Relaxed structures: Mg2Ag3In

Superlattices of Mg2Ag3In and Mg2Ag3Hg were built with (10-10) interfaces. Each has n planes of In and then n of Hg, and n was varied. Indices refer to the conventional cell of the ordered crystal (P-3m1). On the cubic axes of the simpler crystal in which Mg and In aren't told apart, (10-10) is of the type {211}. Each stands free: its atoms and lattice relaxed, so the two kinds of layer share one in-plane lattice. The two pure crystals are given unstrained, in the same structure.

Mg2Ag3In (P-3m1), relaxed in PBEsol:
{"group": "P-3m1", "cell": {"a": 4.687, "c": 5.702}, "sites": [["Ag", "1a", 0, 0, 0], ["Ag", "2d", "1/3", "2/3", 0.6792], ["In", "1b", 0, 0, 0.5], ["Mg", "2d", "1/3", "2/3", 0.1723]]}

Mg4Ag6InHg (P2/m), 1 + 1 superlattice, relaxed in PBEsol:
{"group": "P2/m", "cell": {"a": 5.736, "b": 4.628, "c": 8.119, "beta": 91.1}, "sites": [["Ag", "1a", 0, 0, 0], ["Ag", "1f", 0, 0.5, 0.5], ["Ag", "2m", 0.318, 0, 0.6647], ["Ag", "2n", 0.3109, 0.5, 0.169], ["Hg", "1d", 0.5, 0, 0], ["In", "1h", 0.5, 0.5, 0.5], ["Mg", "2m", 0.1737, 0, 0.3306], ["Mg", "2n", 0.1838, 0.5, 0.8362]]}

Mg4Ag6InHg (P21/m), 2 + 2 superlattice, relaxed in PBEsol:
{"group": "P2_1/m", "cell": {"a": 5.739, "b": 4.652, "c": 16.151, "beta": 90.38}, "sites": [["Ag", "2e", 0.0001, 0.25, 0.627], ["Ag", "2e", 0.0009, 0.25, 0.1227], ["Ag", "2e", 0.3055, 0.25, 0.9586], ["Ag", "2e", 0.3126, 0.75, 0.2091], ["Ag", "2e", 0.3173, 0.75, 0.7078], ["Ag", "2e", 0.3215, 0.25, 0.4582], ["Hg", "2e", 0.4989, 0.75, 0.8758], ["In", "2e", 0.4998, 0.25, 0.6255], ["Mg", "2e", 0.1703, 0.75, 0.5412], ["Mg", "2e", 0.1752, 0.25, 0.289], ["Mg", "2e", 0.1814, 0.25, 0.7937], ["Mg", "2e", 0.1897, 0.75, 0.042]]}

Mg2Ag3Hg (P-3m1), relaxed in PBEsol:
{"group": "P-3m1", "cell": {"a": 4.641, "c": 5.738}, "sites": [["Ag", "1a", 0, 0, 0], ["Ag", "2d", "1/3", "2/3", 0.6938], ["Hg", "1b", 0, 0, 0.5], ["Mg", "2d", "1/3", "2/3", 0.1869]]}
